Relaxed point defects in RbGaGe4Se10 (P-1)

Each is one defect in a periodic cell, named by the atoms that it adds and removes. Nearby atoms may have rearranged, and its site needn't be the most stable one. Unless it was free, the lattice is the bulk crystal's, which may come from another functional.

Ga in place of one Se atom (Ga5Ge16Rb4Se39, charge +3), loosely relaxed in r2SCAN+rVV10:
64
Lattice="9.9433 7.4817 0.1111 -10.041 7.5796 0.4725 -0.2723 0.4413 13.0238" pbc="T T T"
Ge 0.857 1.51 0.14
Ge 4.028 10.308 0.333
Ge -5.925 10.271 0.768
Se 3.805 4.924 1.069
Se -6.218 5.028 1.094
Se 1.158 6.968 1.231
Se 7.471 5.903 1.593
Se -8.935 6.926 1.564
Se -2.505 5.921 1.732
Se 0.711 3.168 1.843
Se 0.637 10.734 1.94
Se 4.066 8.747 2.089
Rb -2.497 2.094 2.545
Se -5.926 8.716 2.525
Rb -2.439 9.433 2.846
Ga 2.374 2.222 3.303
Ga 2.355 9.854 3.377
Se 3.004 4.185 4.705
Se 1.611 7.769 4.68
Se 5.361 7.801 5.038
Se 2.637 11.629 4.959
Se -8.321 7.961 5.222
Se -2.578 6.061 5.275
Se -0.123 8.946 5.756
Se -0.658 2.72 5.904
Se -4.472 9.418 5.949
Ge 1.414 3.731 6.436
Ge 3.441 7.779 6.378
Ge 6.25 6.042 6.503
Ge -6.582 8.348 6.69
Ge 1.398 10.594 6.657
Ge -1.541 4.685 6.961
Ge -3.521 7.387 6.99
Ga -5.195 11.44 7.495
Se 0.578 5.596 7.63
Se -5.603 6.451 7.693
Ge -1.862 10.542 7.684
Se 3.907 6.015 7.932
Se 7.702 7.232 7.933
Se 2.904 9.352 8.029
Se 0.13 11.801 8.256
Se -7.192 9.987 8.404
Se -3.137 4.209 8.627
Se -1.869 7.884 8.616
Se -3.579 11.137 9.403
Ga -2.681 6.068 10.109
Ga -2.821 13.409 10.275
Rb -7.848 6.551 10.877
Rb 2.127 6.582 10.908
Se 5.603 7.055 11.122
Se -4.396 7.249 11.309
Se -0.966 5.185 11.527
Se 2.297 2.539 11.617
Se 2.192 10.17 11.666
Se -1.334 1.499 11.84
Se -1.045 12.704 11.77
Se -1.429 9.013 12.059
Se -4.042 3.521 12.282
Se -4.058 10.952 12.83
Ge 5.616 5.64 13.003
Ge -4.373 5.737 13.106
Ge -1.127 6.902 13.128
Ge 0.532 9.555 13.263
Ge -1.213 14.412 13.421

Ga in place of one Se atom (Ga5Ge16Rb4Se39, charge +5), loosely relaxed in r2SCAN+rVV10:
64
Lattice="9.9433 7.4817 0.1111 -10.041 7.5796 0.4725 -0.2723 0.4413 13.0238" pbc="T T T"
Ge 0.82 1.383 0.084
Ge 4.18 10.271 0.443
Ge -5.974 10.122 0.617
Se 3.774 4.754 0.981
Se -6.084 4.967 1.254
Se 1.283 6.945 1.282
Se 7.449 5.675 1.498
Se -8.925 6.781 1.459
Se 0.736 3.042 1.814
Se -2.386 5.912 1.824
Se 0.736 10.752 1.982
Se 4.169 8.659 2.183
Se -5.892 8.574 2.397
Rb 7.539 9.33 2.623
Rb -2.457 9.493 2.605
Ga 2.408 2.021 3.196
Ga 2.426 9.801 3.348
Se 1.538 7.786 4.637
Se 3.028 4.063 4.69
Se -8.337 7.818 5.174
Se 2.914 11.346 5.166
Se -2.573 6.053 5.301
Se -0.285 9.02 5.588
Se -0.731 2.746 5.83
Se -4.518 9.256 5.834
Se 5.123 9.263 5.819
Ge 1.356 3.661 6.384
Ge 3.124 8.034 6.495
Ge 1.217 10.596 6.648
Ge -6.61 8.187 6.653
Ge -1.527 4.715 6.974
Ge -3.517 7.339 7.043
Ge 6.159 7.524 6.979
Ga -5.433 11.175 7.253
Se 4.238 6.153 7.544
Ge -1.899 10.534 7.468
Se 0.656 5.563 7.592
Se -5.585 6.393 7.78
Se -0.078 12.047 7.961
Se 8.043 7.45 8.206
Se 2.241 9.201 8.296
Se -7.279 9.91 8.363
Se -1.859 7.962 8.618
Se -3.065 4.288 8.698
Se -3.675 11.321 9.024
Ga -2.608 6.164 10.198
Ga -2.856 13.398 10.309
Rb 2.163 6.446 10.881
Rb -7.732 6.365 11.028
Se 5.566 7.028 11.098
Se -4.341 7.275 11.421
Se 2.205 2.41 11.513
Se -0.917 5.201 11.578
Se -1.049 12.601 11.656
Se -1.417 1.383 11.847
Se 2.347 10.13 11.769
Se -1.342 9.034 12.172
Se -3.922 3.539 12.36
Se -4.162 10.847 12.563
Ge 5.57 5.486 12.904
Ge -4.268 5.743 13.215
Ge -1.032 6.902 13.209
Ge 0.657 9.537 13.325
Ge -1.233 14.276 13.363

Ga in place of one Se atom (Ga5Ge16Rb4Se39, charge -1), relaxed in r2SCAN+rVV10:
64
Lattice="9.9433 7.4817 0.1111 -10.041 7.5796 0.4725 -0.2723 0.4413 13.0238" pbc="T T T"
Ge 0.872 1.327 0.203
Ge 3.91 10.101 0.377
Ge -5.906 10.004 0.781
Se 3.714 4.701 0.906
Se -6.259 4.846 1.145
Se 0.968 6.982 1.123
Se 7.389 5.707 1.63
Se 0.757 3.037 1.801
Se -2.486 5.526 1.813
Se 0.952 14.261 1.852
Se 4.051 8.599 2.158
Se 0.629 10.655 2.2
Se -5.882 8.584 2.616
Rb 7.445 9.357 2.594
Rb -2.306 8.935 3.112
Ga 2.33 2.059 3.37
Ga 2.315 9.621 3.517
Se 2.793 3.976 4.739
Se 1.782 7.71 4.902
Se 2.942 11.484 4.977
Se -8.378 7.768 5.181
Se -2.873 5.833 5.314
Se -2.583 13.365 5.646
Se -0.886 2.571 5.693
Se 5.531 9.08 5.737
Se -4.676 9.205 6.144
Se -0.697 10.052 6.131
Ge 1.236 3.432 6.42
Ge 3.437 8.158 6.501
Ge 1.468 10.947 6.716
Ge 6.434 7.166 6.817
Ge -6.773 8.231 6.84
Ge -1.752 4.44 6.905
Ge -3.787 7.196 7.043
Ge -1.525 11.974 7.259
Se 4.345 6.211 7.536
Se 0.384 5.336 7.562
Se -5.857 6.273 7.838
Se 0.612 12.816 7.949
Se 2.571 9.507 8.262
Se 8.034 7.68 8.471
Se -7.772 9.59 8.511
Se -3.249 3.875 8.637
Se -2.051 7.59 8.604
Se -3.074 11.472 8.977
Ga -2.626 5.712 10.058
Ga -2.632 13.418 10.327
Rb 2.082 6.574 10.731
Rb -7.775 6.265 10.952
Se 5.57 6.8 11.117
Se -4.359 6.953 11.338
Ga -2.103 9.016 11.293
Se -0.907 5.011 11.536
Se 2.052 10.124 11.744
Se -1.355 1.359 11.949
Se -1.002 12.604 11.912
Se -7.702 9.774 12.109
Se 5.789 10.78 12.403
Se -3.992 10.699 12.872
Ge 5.601 5.42 12.99
Ge -1.36 6.949 13.007
Ge -4.376 5.495 13.215
Ge 0.06 9.651 13.257
Ge -1.223 14.274 13.548

Ga in place of one Se atom (Ga5Ge16Rb4Se39, charge -3), loosely relaxed in r2SCAN+rVV10:
64
Lattice="9.9433 7.4817 0.1111 -10.041 7.5796 0.4725 -0.2723 0.4413 13.0238" pbc="T T T"
Ge 0.978 1.368 0.142
Ge 3.908 10.056 0.34
Ge -5.795 10.146 0.757
Se -6.247 4.844 0.987
Se 3.669 4.807 0.952
Se 0.856 7.071 1.183
Se 7.382 6.032 1.621
Se -8.948 6.788 1.641
Se 0.83 3.019 1.804
Se -2.574 5.563 1.771
Se 0.48 10.672 2.017
Se 3.965 8.653 2.201
Rb -2.521 2.064 2.612
Se -5.752 8.675 2.562
Rb -2.267 8.81 3.196
Ga 2.441 2.057 3.352
Ga 2.119 9.666 3.425
Se 2.914 3.97 4.707
Se 1.625 7.757 4.853
Se 2.732 11.517 4.87
Se -8.37 7.77 5.073
Se 7.153 5.688 5.165
Se -2.656 6.022 5.506
Se -0.728 2.609 5.675
Se 5.398 9.101 5.724
Se -4.663 8.936 6.162
Se -0.867 10.028 6.175
Ge 1.425 3.384 6.427
Ge 3.261 8.243 6.47
Ge 1.282 11.043 6.661
Ge 6.24 7.153 6.796
Ge -6.746 8.019 6.789
Ge -1.503 4.531 6.873
Ge -1.746 11.944 7.277
Se 0.673 5.291 7.631
Se 4.125 6.306 7.571
Ge -3.789 7.007 7.551
Se -6.222 5.964 7.73
Se 0.379 12.915 7.843
Se 2.448 9.638 8.203
Se 7.896 7.643 8.398
Se -7.714 9.44 8.478
Se -2.877 3.915 8.673
Se -3.216 11.423 9.065
Se -1.084 7.673 9.355
Ga -2.134 5.688 10.116
Ga -2.781 13.429 10.334
Rb -7.825 6.31 10.827
Rb 1.964 6.567 10.76
Se -4.281 6.638 11.108
Se 5.502 6.964 11.115
Ga -2.4 8.736 11.356
Se 2.098 10.069 11.671
Se -1.187 1.424 11.795
Se -0.814 4.715 11.865
Se -1.076 12.65 11.88
Se -7.568 9.842 12.08
Se 5.856 10.572 12.5
Se -3.885 10.928 12.857
Ge 5.562 5.614 13.039
Ge -1.339 6.818 12.984
Ge -4.334 5.371 13.09
Ge -0.007 9.647 13.052
Ge -1.22 14.371 13.478

Ga in place of one Se atom (Ga5Ge16Rb4Se39, charge +4, atomic moments summing to 0.6 μB), loosely relaxed in r2SCAN+rVV10:
64
Lattice="9.9433 7.4817 0.1111 -10.041 7.5796 0.4725 -0.2723 0.4413 13.0238" pbc="T T T"
Ge 0.803 1.363 0.117
Ge 4.154 10.273 0.41
Ge -5.987 10.115 0.657
Se 3.747 4.757 0.984
Se -6.1 4.975 1.219
Se 1.268 6.949 1.264
Se 7.423 5.662 1.541
Se 0.993 14.254 1.632
Se 0.699 3.044 1.812
Se -2.386 5.905 1.796
Se 0.724 10.736 1.989
Se 4.151 8.681 2.149
Se -5.918 8.592 2.454
Rb 7.505 9.318 2.618
Rb -2.439 9.454 2.676
Ga 2.373 2.071 3.231
Ga 2.455 9.853 3.379
Se 2.967 4.085 4.682
Se 1.659 7.802 4.66
Se 2.855 11.486 5.095
Se -8.376 7.876 5.208
Se -2.637 6.116 5.298
Se -0.172 8.989 5.625
Se 5.415 8.928 5.671
Se -0.785 2.77 5.83
Se -4.573 9.347 5.894
Ge 1.298 3.71 6.371
Ge 3.363 8.044 6.442
Ge 6.418 6.942 6.634
Ge 1.309 10.614 6.634
Ge -6.653 8.249 6.69
Ge -1.59 4.745 6.956
Ge -3.563 7.402 7.051
Ga -5.478 11.279 7.366
Ge -1.871 10.577 7.464
Se 0.582 5.615 7.562
Se 4.215 6.095 7.623
Se -5.626 6.439 7.791
Se -0.014 12.013 8.005
Se 2.487 9.268 8.226
Se 7.963 7.539 8.288
Se -7.348 9.958 8.374
Se -1.897 7.966 8.633
Se -3.128 4.284 8.673
Se -3.612 11.317 9.069
Ga -2.64 6.144 10.166
Ga -2.813 13.436 10.302
Rb 2.151 6.52 10.823
Rb -7.791 6.381 11.01
Se 5.564 6.997 11.126
Se -4.361 7.265 11.407
Se -0.922 5.203 11.538
Se 2.197 2.381 11.551
Se 2.31 10.148 11.74
Se -1.073 12.569 11.724
Se -1.433 1.352 11.882
Se -1.35 9.032 12.147
Se -3.941 3.538 12.327
Se -4.169 10.817 12.615
Ge 5.56 5.47 12.924
Ge -4.277 5.737 13.195
Ge -1.033 6.899 13.174
Ge 0.637 9.542 13.321
Ge -1.247 14.247 13.41

Ga in place of one Se atom (Ga5Ge16Rb4Se39, charge +2, atomic moments summing to 0.7 μB), loosely relaxed in r2SCAN+rVV10:
64
Lattice="9.9433 7.4817 0.1111 -10.041 7.5796 0.4725 -0.2723 0.4413 13.0238" pbc="T T T"
Ge 0.824 1.508 0.109
Ge 4.01 10.294 0.345
Ge -5.949 10.261 0.745
Se 3.789 4.915 1.047
Se -6.252 5.027 1.066
Se 1.124 6.948 1.251
Se 7.464 5.885 1.607
Se -8.938 6.943 1.566
Se -2.543 5.934 1.718
Se 0.679 3.15 1.815
Se 0.621 10.705 1.951
Se 4.06 8.742 2.103
Se -5.953 8.721 2.505
Rb -2.523 2.171 2.62
Rb -2.468 9.425 2.879
Ga 2.334 2.204 3.302
Ga 2.338 9.82 3.4
Se 2.866 4.195 4.627
Se 1.62 7.814 4.763
Se 2.657 11.651 4.9
Se -8.259 7.933 5.236
Se 5.434 8.08 5.191
Se -2.545 5.891 5.279
Se -0.156 9.035 5.865
Se -0.646 2.589 5.952
Se -4.354 9.359 5.956
Ge 1.417 3.66 6.43
Ge 3.467 7.917 6.431
Ge 6.313 6.189 6.552
Ge 1.405 10.711 6.642
Ge -6.506 8.364 6.704
Ge -3.521 7.28 6.931
Ge -1.542 4.549 6.996
Ga -5.174 11.486 7.396
Se 0.565 5.51 7.638
Ge -1.775 10.599 7.648
Se -5.627 6.397 7.67
Se 3.947 6.119 7.914
Se 7.752 7.356 8.062
Se 2.874 9.496 8.069
Se 0.122 12.071 8.087
Se -7.195 9.951 8.411
Se -1.898 7.775 8.591
Se -3.117 4.06 8.675
Se -3.484 11.189 9.351
Ga -2.685 5.986 10.065
Ga -2.769 13.416 10.286
Rb -7.879 6.582 10.765
Rb 2.11 6.584 10.873
Se 5.604 7.016 11.134
Se -4.403 7.19 11.265
Se -0.978 5.147 11.543
Se 2.27 2.542 11.587
Se 2.179 10.147 11.674
Se -1.356 1.458 11.81
Se -1.025 12.682 11.809
Se -1.425 8.985 12.032
Se -4.046 3.492 12.322
Se -4.071 10.924 12.821
Ge 5.617 5.611 13.01
Ge -4.4 5.727 13.089
Ge -1.146 6.88 13.117
Ge 0.514 9.531 13.271
Ge -1.213 14.393 13.436

Ga in place of one Se atom (Ga5Ge16Rb4Se39, charge -2, atomic moments summing to 0.6 μB), loosely relaxed in r2SCAN+rVV10:
64
Lattice="9.9433 7.4817 0.1111 -10.041 7.5796 0.4725 -0.2723 0.4413 13.0238" pbc="T T T"
Ge 0.993 1.277 0.1
Ge -1.063 6.087 0.324
Ge -5.662 9.786 0.628
Se 3.892 4.475 0.781
Se 3.588 12.268 1.048
Se 0.92 6.885 1.312
Se 7.415 5.814 1.584
Se 0.83 2.979 1.698
Se 0.998 14.231 1.787
Se -2.719 5.347 1.919
Se 0.456 10.581 2.029
Se 3.959 8.618 2.171
Se -5.843 8.45 2.532
Rb 7.494 9.242 2.588
Rb -2.453 8.955 3.237
Ga 2.432 2.086 3.276
Ga 2.167 9.662 3.456
Se 2.839 4.063 4.585
Se 2.662 11.595 4.82
Se 1.66 7.796 4.888
Se 7.232 5.794 5.125
Se -8.427 7.877 5.086
Se -2.698 6.251 5.509
Se -0.816 2.817 5.613
Se 5.437 9.196 5.7
Se -4.725 9.174 6.139
Se -0.886 10.046 6.191
Ge 1.371 3.499 6.336
Ge 3.326 8.301 6.471
Ge 1.265 11.054 6.643
Ge -1.518 4.75 6.829
Ge 6.308 7.251 6.762
Ge -6.776 8.188 6.758
Ge -1.735 12.008 7.245
Se 4.21 6.361 7.53
Ge -3.791 7.303 7.546
Se 0.692 5.435 7.55
Se -6.097 6.168 7.697
Se 0.399 12.948 7.817
Se 2.465 9.692 8.189
Se 7.955 7.776 8.36
Se -7.79 9.594 8.429
Se -2.848 4.167 8.682
Se -3.233 11.559 9.008
Ga 7.299 5.974 9.805
Se -1.148 8.073 9.865
Ga -2.214 5.941 10.154
Rb -7.803 6.202 10.727
Rb 2.001 6.363 10.816
Se 5.514 7.005 11.078
Se -4.292 6.836 11.279
Se 1.919 9.891 11.72
Se -1.058 12.645 11.794
Se -1.251 1.357 11.861
Se -0.976 4.721 11.853
Se -7.564 9.64 11.993
Ga -2.126 8.471 12.053
Se 5.703 10.608 12.31
Ge 5.754 5.406 12.824
Se -3.69 10.408 12.769
Ge -4.43 5.33 13.098
Ge 0.017 9.451 13.24
Ge 3.55 10.44 13.328
Ge -1.191 14.274 13.49

Ga in place of one Ge atom (Ga5Ge15Rb4Se40, charge -3), relaxed in r2SCAN+rVV10:
64
Lattice="9.9433 7.4817 0.1111 -10.041 7.5796 0.4725 -0.2723 0.4413 13.0238" pbc="T T T"
Ge 0.699 1.172 0.256
Ge 0.822 8.931 0.338
Ge -6.036 9.957 0.559
Ga -1.01 13.6 0.563
Se 3.577 4.641 0.682
Ge 4.053 10.107 0.686
Se -6.227 4.91 1.236
Se 1.122 6.79 1.344
Se -2.452 5.849 1.746
Se 0.641 2.954 1.812
Se 0.559 10.561 1.983
Se 0.833 14.198 2
Se -2.795 12.944 2.083
Se 3.959 8.596 2.44
Se -5.898 8.638 2.475
Rb 7.604 8.727 2.774
Rb -2.511 9.316 2.977
Ga 2.393 2.168 3.312
Ga 2.01 9.522 3.676
Se 2.953 4.072 4.632
Se 2.536 11.524 4.913
Se 1.228 7.739 4.971
Se 7.308 5.927 5.151
Se -8.237 7.879 5.187
Se -2.741 5.834 5.352
Se -0.879 2.477 5.744
Se 6.087 9.491 5.773
Se -4.497 9.216 6.023
Se -0.962 10.113 6.071
Ge 3.369 8.488 6.246
Ge 1.35 3.433 6.314
Ge 6.393 7.431 6.806
Ge -6.607 8.351 6.815
Ge 1.193 10.95 6.769
Ge -1.635 4.388 6.926
Ge -3.64 7.238 7.027
Ge -1.756 12.051 7.209
Se 4.28 6.49 7.423
Se 0.499 5.331 7.53
Se -5.751 6.342 7.769
Se 0.392 12.912 7.871
Se 2.259 9.527 8.281
Se 8.01 7.698 8.524
Se -7.468 9.764 8.491
Se -3.145 3.907 8.696
Se -2.029 7.722 8.676
Se -3.211 11.488 8.962
Ga -2.618 5.825 10.012
Ga -2.649 13.391 10.31
Rb 2.156 6.547 10.377
Rb -7.878 6.232 10.827
Se 5.561 6.84 11.109
Se -4.412 6.889 11.316
Se -0.907 4.996 11.531
Se -1.018 12.475 11.826
Se 2.339 9.962 11.891
Se -1.3 8.834 11.986
Se 8.451 8.665 12.129
Se -7.954 9.636 12.06
Se -4.201 10.648 12.532
Se -3.999 3.265 12.631
Ge 5.517 5.315 12.862
Ge -1.071 6.732 13.094
Ge -4.371 5.545 13.219

Ge in place of one Se atom (Ga4Ge17Rb4Se39, charge -2), loosely relaxed in r2SCAN+rVV10:
64
Lattice="9.9433 7.4817 0.1111 -10.041 7.5796 0.4725 -0.2723 0.4413 13.0238" pbc="T T T"
Ge 0.927 1.332 0.148
Ge 3.947 10.068 0.326
Ge -5.873 10.119 0.791
Se 3.686 4.793 0.99
Se -6.236 4.86 0.954
Se 0.964 6.967 1.194
Se 7.415 5.882 1.614
Se 0.76 2.998 1.795
Se -2.559 5.596 1.773
Se 0.997 14.24 1.76
Se 0.479 10.593 1.923
Se 3.974 8.641 2.166
Rb -2.521 1.955 2.593
Se -5.854 8.627 2.57
Rb -2.39 8.928 3.201
Ga 2.365 2.061 3.365
Ga 2.12 9.64 3.399
Se 2.862 3.99 4.685
Se 1.642 7.749 4.835
Se 2.631 11.549 4.797
Se -8.443 7.795 5.115
Se 7.168 5.708 5.165
Se -2.699 6.1 5.499
Se -0.776 2.671 5.667
Se 5.414 9.108 5.709
Se -4.715 9.034 6.152
Se -0.902 9.999 6.175
Ge 1.383 3.417 6.416
Ge 3.276 8.25 6.454
Ge 1.245 11.024 6.629
Ge -1.526 4.608 6.848
Ge 6.249 7.167 6.799
Ge -6.779 8.086 6.788
Ge -1.763 11.931 7.265
Ge -3.803 7.136 7.54
Se 0.661 5.339 7.605
Se 4.135 6.314 7.559
Se -6.15 6.041 7.701
Se 0.361 12.887 7.842
Se 2.446 9.656 8.167
Se 7.881 7.68 8.417
Se -7.77 9.487 8.488
Se -2.876 4 8.672
Se -3.257 11.443 9.038
Se -0.916 7.759 9.586
Ga -2.141 5.765 10.104
Ga -2.759 13.423 10.315
Rb -7.815 6.339 10.78
Rb 2.056 6.4 10.768
Se -4.213 6.789 11.144
Se 5.53 6.929 11.145
Ge -2.077 8.683 11.606
Se 2.155 9.994 11.647
Se -1.24 1.334 11.815
Se -0.859 4.695 11.844
Se -1.06 12.587 11.841
Se -7.636 9.869 12.085
Se 5.879 10.649 12.454
Se -3.975 10.884 12.884
Ge 5.559 5.562 13.04
Ge 0.148 9.509 13.037
Ge -4.323 5.429 13.069
Ge -1.242 6.711 13.061
Ge -1.194 14.276 13.471

Ge in place of one Se atom (Ga4Ge17Rb4Se39, charge -1, atomic moments summing to 0.7 μB), loosely relaxed in r2SCAN+rVV10:
64
Lattice="9.9433 7.4817 0.1111 -10.041 7.5796 0.4725 -0.2723 0.4413 13.0238" pbc="T T T"
Ge 0.886 1.296 0.171
Ge -5.877 9.999 0.757
Se -6.276 4.952 0.905
Se 3.768 4.671 0.997
Se 1.04 6.885 1.206
Se 0.74 2.975 1.792
Se -2.595 5.56 1.796
Se 0.98 14.229 1.815
Se 0.453 10.543 1.936
Se -2.58 13.236 2.09
Se 3.998 8.734 2.155
Se -5.903 8.531 2.555
Rb 7.453 9.281 2.631
Rb -2.498 8.996 3.206
Ga 2.353 2.054 3.356
Ga 2.141 9.657 3.435
Se 2.817 4.027 4.624
Se 1.641 7.748 4.804
Se 2.564 11.593 4.798
Se 7.187 5.722 5.178
Se -8.436 7.816 5.155
Se -2.712 6.192 5.475
Se -0.813 2.712 5.686
Se 5.4 9.11 5.719
Se -4.701 9.121 6.116
Se -0.941 9.989 6.169
Ge 1.364 3.46 6.379
Ge 3.272 8.218 6.437
Ge 1.207 10.989 6.624
Ge -1.535 4.691 6.806
Ge 6.242 7.171 6.807
Ge -6.747 8.155 6.783
Ge -1.768 11.931 7.273
Se 0.66 5.413 7.541
Se 4.129 6.283 7.534
Ge -3.752 7.255 7.504
Se -6.045 6.137 7.718
Se 0.371 12.858 7.848
Se 2.409 9.614 8.143
Se 7.852 7.706 8.439
Se -7.719 9.587 8.459
Se -2.904 4.153 8.649
Se -3.235 11.433 9.052
Se -0.913 7.948 9.73
Ga -2.212 5.924 10.073
Ga -2.729 13.417 10.31
Rb -7.818 6.413 10.699
Rb 2.105 6.238 10.759
Se 5.558 6.861 11.184
Se -4.225 6.964 11.192
Se 2.108 9.984 11.663
Se -0.939 4.692 11.756
Ge -1.802 8.571 11.847
Se -0.996 12.581 11.804
Se -1.341 1.288 11.925
Se -7.7 9.816 12.081
Se 5.81 10.75 12.356
Se -3.993 10.723 12.791
Ge 5.619 5.41 13.01
Ge -4.361 5.503 13.036
Ge 0.262 9.451 13.142
Ge -1.196 6.551 13.175
Ge 3.65 10.596 13.338
Ge -1.175 14.199 13.496

Ge in place of one Rb atom (Ga4Ge17Rb3Se40, charge +1), loosely relaxed in r2SCAN+rVV10:
64
Lattice="9.9433 7.4817 0.1111 -10.041 7.5796 0.4725 -0.2723 0.4413 13.0238" pbc="T T T"
Ge 0.835 1.398 0.046
Ge -0.921 6.193 0.263
Ge 3.951 10.008 0.502
Ge 0.683 8.815 0.562
Ge -6.015 10.205 0.561
Se 3.448 4.871 0.689
Se 3.589 12.263 1.196
Se 7.11 6.057 1.37
Se 0.713 3.039 1.724
Se 0.864 6.752 1.725
Se 0.817 14.327 1.71
Se -2.637 5.544 1.8
Se 0.596 10.568 2.148
Se 4.047 8.584 2.343
Se -5.904 8.727 2.363
Rb -2.444 1.944 2.577
Rb -2.499 9.069 2.916
Ga 2.362 2.099 3.252
Ga 2.252 9.602 3.612
Se 2.801 4.031 4.613
Se 1.696 7.712 5.016
Se -8.231 7.759 5.055
Se 2.869 11.374 5.154
Se -2.63 5.85 5.412
Se 5.594 9.034 5.734
Se -2.714 13.148 5.652
Se -0.762 2.577 5.773
Se -4.503 9.154 5.987
Se -0.753 9.896 6.21
Ge 1.39 3.441 6.406
Ge 3.471 8.198 6.444
Ge -6.61 8.22 6.696
Ge 6.494 7.103 6.764
Ge 1.314 10.877 6.834
Ge -1.552 4.461 7.013
Ge -3.634 7.219 7.071
Ge -1.668 11.807 7.335
Se 4.29 6.149 7.492
Se 0.604 5.273 7.713
Se -5.741 6.272 7.75
Se 0.462 12.752 7.997
Se 8.095 7.598 8.39
Se 2.841 9.442 8.39
Se -7.533 9.582 8.402
Se -2.034 7.706 8.716
Se -3.03 3.897 8.759
Se -3.201 11.359 9.067
Ge 3.115 6.999 9.678
Ga -2.568 5.836 10.11
Ga -2.72 13.388 10.24
Rb -7.837 6.393 10.879
Se 5.475 7.153 10.875
Se -4.377 6.929 11.343
Se 2.251 2.273 11.468
Se -0.772 5.119 11.567
Se -1.316 1.439 11.677
Se 2.084 9.693 11.932
Se -1.147 12.624 11.888
Se -1.59 8.821 12.405
Se 5.779 10.674 12.465
Se -4.164 11.048 12.595
Ge 5.298 5.673 12.788
Ge -4.474 5.439 13.122
Ge -1.36 14.412 13.389

Ge in place of one Ga atom (Ga3Ge17Rb4Se40, charge -1), loosely relaxed in r2SCAN+rVV10:
64
Lattice="9.9433 7.4817 0.1111 -10.041 7.5796 0.4725 -0.2723 0.4413 13.0238" pbc="T T T"
Ge 0.803 1.393 0.074
Ge 5.729 5.388 0.144
Ge 0.677 8.985 0.401
Ge 4.008 10.006 0.393
Ge -5.989 10.285 0.747
Se -6.245 4.75 1.107
Se 3.73 4.823 1.306
Se 1.01 6.818 1.344
Se -8.872 6.784 1.406
Se -2.615 5.727 1.743
Se 0.586 2.943 1.829
Se 0.614 10.574 2.124
Se 3.994 8.483 2.159
Se -2.51 13.314 2.151
Se -5.962 8.606 2.377
Rb 7.383 9.178 2.745
Rb -2.592 9.419 2.857
Ga 2.31 2.011 3.27
Ga 2.335 9.583 3.552
Se 2.788 3.917 4.655
Se 1.793 7.667 4.905
Se 2.983 11.465 4.894
Se -8.312 7.692 5.076
Se -2.703 5.712 5.325
Se -2.618 13.378 5.633
Se -0.812 2.434 5.817
Se 5.499 9.061 5.823
Se -4.586 9.08 5.934
Se -0.641 10.115 5.878
Ge 1.334 3.342 6.417
Ge 3.412 8.113 6.549
Ge 1.465 10.966 6.627
Ge -6.665 8.141 6.698
Ge 6.403 7.11 6.852
Ge -1.628 4.36 6.973
Ge -3.671 7.142 6.957
Ge -1.51 11.93 7.179
Se 0.519 5.242 7.609
Se 4.283 6.148 7.576
Se -5.752 6.197 7.724
Se 0.633 12.832 7.845
Se 2.484 9.515 8.225
Se -7.57 9.499 8.431
Se -2.009 7.637 8.543
Se 7.885 7.488 8.591
Se -3.11 3.86 8.739
Se -2.877 11.178 8.844
Ge 6.727 5.656 9.875
Ga -2.684 5.869 9.994
Rb 2.221 6.387 10.763
Rb -7.966 6.441 10.892
Se -4.453 6.974 11.263
Se -0.97 5.12 11.537
Se 2.221 2.583 11.581
Se 5.316 7.586 11.719
Se -1.383 1.342 11.808
Se 2.052 9.985 11.785
Se -1.203 12.582 11.771
Se -1.612 8.957 12.255
Se 5.875 10.732 12.449
Se -4.22 11.195 12.68
Ge -4.425 5.496 13.074
Ge -1.237 6.785 13.168
Ge -1.246 14.243 13.396
